Relaxed surfaces of La3Ac4Te8 (I4/mmm)

Miller indices refer to the conventional cell with roughly a = 9.2 Å, c = 13.1 Å. A slab's termination, or an adsorbate's site, needn't be the most stable one. Unless it was free, the lattice is the bulk crystal's, which may come from another functional.

A (110) slab (8 Ac, 6 La and 16 Te atoms), relaxed in r2SCAN+rVV10 with the first 15 atoms held:
30
Lattice="9.3039 0 0 0.0018 9.3039 0 0 0 25.6794" pbc="T T F"
La 0 0 11.2
Ac 4.652 0 11.2
Te 2.334 2.333 11.2
Te 6.97 2.334 11.2
Ac 0.001 4.652 11.2
Te 2.336 6.969 11.2
Te 6.972 6.971 11.2
Te 0 0 14.5
Te 4.652 0 14.49
La 2.326 2.326 14.49
Ac 6.978 2.326 14.49
Te 0.001 4.652 14.49
Te 4.653 4.652 14.48
Ac 2.327 6.978 14.49
La 6.979 6.978 14.49
Te 4.653 4.652 7.555
Te 4.652 0 7.731
Te 0.001 4.652 7.731
Te 0 0 7.763
Ac 6.978 2.326 8.044
Ac 2.327 6.978 8.044
La 2.302 2.301 8.129
La 7.004 7.003 8.129
La 4.653 4.652 17.589
Ac 4.652 0 17.667
Ac 0.001 4.652 17.667
Te 2.373 2.372 17.817
Te 6.933 6.932 17.817
Te 6.922 2.383 17.914
Te 2.384 6.921 17.914

A (001) slab (8 Ac, 6 La and 16 Te atoms), relaxed in r2SCAN+rVV10 with the first 15 atoms held:
30
Lattice="9.3049 0 0 0 9.3049 0 0 0 25.6793" pbc="T T F"
Te 0 0 11.201
Te 4.652 0 11.189
Ac 2.326 2.326 11.189
Ac 6.979 2.326 11.189
Te 0 4.652 11.189
Te 4.652 4.652 11.177
Ac 2.326 6.979 11.189
Ac 6.979 6.979 11.189
La 4.652 0 14.478
Te 2.319 2.319 14.478
Te 6.986 2.319 14.478
La 0 4.652 14.478
La 4.652 4.652 14.478
Te 2.319 6.986 14.478
Te 6.986 6.986 14.478
Te 2.276 2.276 7.817
Te 7.029 2.276 7.817
Te 2.276 7.029 7.817
Te 7.029 7.029 7.817
La 0 0 8.05
La 4.652 0 8.079
La 0 4.652 8.079
Ac 2.324 2.324 17.618
Ac 6.981 2.324 17.618
Ac 2.324 6.981 17.618
Ac 6.981 6.981 17.618
Te 4.652 0 17.906
Te 0 4.652 17.906
Te 4.652 4.652 17.956
Te 0 0 18.328
